Relaxed surfaces of Ta6Nb5Rh (Immm)

Miller indices refer to the conventional cell with roughly a = 4.6 Å, b = 6.5 Å, c = 13.6 Å. A slab's termination, or an adsorbate's site, needn't be the most stable one. Unless it was free, the lattice is the bulk crystal's, which may come from another functional.

A (001) slab (10 Nb, 2 Rh and 12 Ta atoms), relaxed in PBEsol with the first 8 atoms held:
24
Lattice="4.6212 0 0 0 6.5021 0 0 0 26.3381" pbc="T T F"
Nb 2.311 0 12.024
Ta 0 1.62 12.035
Nb 2.311 3.251 12.036
Ta 0 4.883 12.035
Rh 0 0 14.302
Ta 2.311 1.61 14.302
Nb 0 3.251 14.302
Ta 2.311 4.892 14.302
Nb 2.311 0 7.435
Ta 0 1.663 7.519
Ta 0 4.839 7.519
Rh 2.311 3.251 7.616
Nb 0 0 9.697
Ta 2.311 1.611 9.688
Nb 0 3.251 9.715
Ta 2.311 4.891 9.688
Nb 2.311 0 16.569
Ta 0 1.616 16.571
Nb 2.311 3.251 16.577
Ta 0 4.886 16.571
Ta 2.311 1.612 18.781
Nb 0 3.251 18.826
Ta 2.311 4.89 18.781
Nb 0 0 18.872

A (100) slab (25 Nb, 5 Rh and 30 Ta atoms), relaxed in PBEsol:
60
Lattice="6.5021 0 0 0 13.7046 0 0 0 24.1425" pbc="T T F"
Ta 1.65 0 7.536
Ta 4.852 0 7.536
Nb 0 2.263 7.451
Nb 3.251 2.263 7.454
Nb 3.251 6.852 7.51
Nb 0 11.441 7.451
Nb 3.251 11.442 7.454
Ta 1.598 4.57 7.564
Ta 4.904 4.57 7.564
Ta 1.598 9.135 7.564
Ta 4.904 9.135 7.564
Rh 0 6.852 7.711
Ta 1.634 2.251 9.742
Ta 4.868 2.251 9.742
Ta 1.634 11.454 9.742
Ta 4.868 11.454 9.742
Nb 0 0 9.754
Rh 3.251 0 9.767
Nb 0 4.538 9.777
Nb 3.251 4.551 9.758
Ta 1.637 6.852 9.764
Ta 4.865 6.852 9.764
Nb 0 9.166 9.777
Nb 3.251 9.154 9.758
Ta 1.624 0 12.071
Ta 4.878 0 12.071
Nb 3.251 2.249 12.071
Nb 0 2.26 12.071
Ta 1.625 4.572 12.071
Ta 4.877 4.572 12.071
Rh 0 6.852 12.071
Nb 3.251 6.852 12.071
Ta 1.625 9.133 12.071
Ta 4.877 9.133 12.071
Nb 0 11.445 12.071
Nb 3.251 11.456 12.071
Nb 0 0 14.389
Rh 3.251 0 14.375
Ta 1.634 2.251 14.401
Ta 4.868 2.251 14.401
Nb 0 4.538 14.365
Nb 3.251 4.551 14.384
Ta 1.637 6.852 14.378
Ta 4.865 6.852 14.378
Nb 0 9.166 14.365
Nb 3.251 9.154 14.384
Ta 1.634 11.454 14.401
Ta 4.868 11.454 14.401
Rh 0 6.852 16.431
Ta 1.65 0 16.607
Ta 4.852 0 16.607
Ta 1.598 4.57 16.578
Ta 4.904 4.57 16.578
Nb 3.251 6.852 16.632
Ta 1.598 9.135 16.578
Ta 4.904 9.135 16.578
Nb 0 2.263 16.691
Nb 3.251 2.263 16.689
Nb 0 11.441 16.691
Nb 3.251 11.442 16.689

A (123) slab (25 Nb, 5 Rh and 30 Ta atoms), relaxed in PBEsol:
60
Lattice="7.9286 0 0 -0.0274 11.3004 0 0 0 24.118" pbc="T T F"
Nb 1.949 0.014 7.466
Nb 7.245 1.872 7.458
Nb 4.608 3.761 7.477
Nb 1.928 5.674 7.505
Nb 4.605 9.454 7.499
Ta 4.655 0.923 7.575
Ta 1.956 2.832 7.559
Ta 7.187 4.723 7.55
Ta 4.614 6.601 7.567
Ta 1.926 8.536 7.562
Ta 7.223 10.347 7.565
Rh 7.221 7.554 7.678
Ta 0.609 0.952 9.743
Nb 0.606 3.77 9.75
Ta 0.615 6.608 9.739
Ta 5.887 8.518 9.742
Rh 5.925 0.025 9.769
Nb 3.283 1.906 9.767
Ta 5.9 2.818 9.76
Ta 3.272 4.718 9.761
Nb 5.882 5.636 9.761
Nb 3.264 7.559 9.751
Nb 0.614 9.464 9.766
Ta 3.276 10.398 9.756
Nb 7.222 1.895 12.048
Nb 7.191 7.549 12.037
Nb 1.96 0.032 12.081
Ta 4.589 0.989 12.062
Ta 1.948 2.862 12.062
Rh 4.575 3.791 12.059
Ta 7.203 4.719 12.056
Nb 1.929 5.686 12.07
Ta 4.562 6.592 12.056
Ta 1.929 8.502 12.052
Nb 4.562 9.441 12.059
Ta 7.194 10.38 12.066
Rh 3.226 7.557 14.349
Nb 5.887 0.022 14.367
Ta 0.607 0.973 14.379
Nb 3.268 1.945 14.357
Ta 5.879 2.864 14.357
Nb 0.616 3.811 14.368
Ta 3.25 4.763 14.358
Nb 5.868 5.675 14.351
Ta 0.613 6.629 14.375
Ta 5.847 8.483 14.362
Nb 0.581 9.418 14.352
Ta 3.236 10.364 14.376
Rh 1.929 0.028 16.44
Ta 4.496 6.659 16.543
Ta 4.536 0.981 16.551
Nb 7.223 1.908 16.613
Ta 1.964 2.858 16.568
Nb 4.543 3.821 16.641
Ta 7.195 4.749 16.559
Ta 1.9 8.535 16.553
Nb 4.518 9.428 16.619
Ta 7.197 10.346 16.556
Nb 1.906 5.709 16.66
Nb 7.202 7.567 16.652

A (011) slab (20 Nb, 4 Rh and 24 Ta atoms), relaxed in PBEsol:
48
Lattice="4.6212 0 0 0 15.1688 0 0 0 26.649" pbc="T T F"
Rh 2.311 13.818 7.793
Ta 2.311 1.243 8.129
Ta 0 8.913 8.174
Nb 0 11.658 8.443
Nb 2.311 4.013 8.469
Ta 0 14.455 8.894
Ta 2.311 6.867 9.02
Nb 0 2.066 9.368
Nb 2.311 9.643 9.376
Ta 0 4.786 9.889
Ta 2.311 12.381 9.917
Nb 2.311 0.014 10.434
Nb 0 7.575 10.393
Ta 2.311 2.727 10.871
Ta 0 10.304 10.869
Nb 2.311 5.484 11.33
Nb 0 13.094 11.324
Ta 0 0.696 11.897
Ta 2.311 8.266 11.867
Nb 0 3.424 12.35
Nb 2.311 11.017 12.362
Ta 0 6.218 12.869
Ta 2.311 13.814 12.86
Rh 2.311 1.397 13.333
Rh 0 8.974 13.316
Ta 2.311 4.154 13.78
Ta 0 11.726 13.789
Nb 2.311 6.947 14.299
Nb 0 14.524 14.287
Ta 0 2.106 14.782
Ta 2.311 9.676 14.752
Nb 0 4.887 15.319
Nb 2.311 12.446 15.325
Ta 2.311 0.067 15.78
Ta 0 7.644 15.778
Nb 0 10.358 16.215
Nb 2.311 2.796 16.256
Ta 0 13.159 16.732
Ta 2.311 5.586 16.76
Nb 0 0.728 17.273
Nb 2.311 8.305 17.281
Ta 0 3.504 17.629
Ta 2.311 11.085 17.755
Nb 0 6.359 18.18
Nb 2.311 13.882 18.206
Ta 2.311 1.459 18.475
Ta 0 9.129 18.52
Rh 0 11.722 18.856
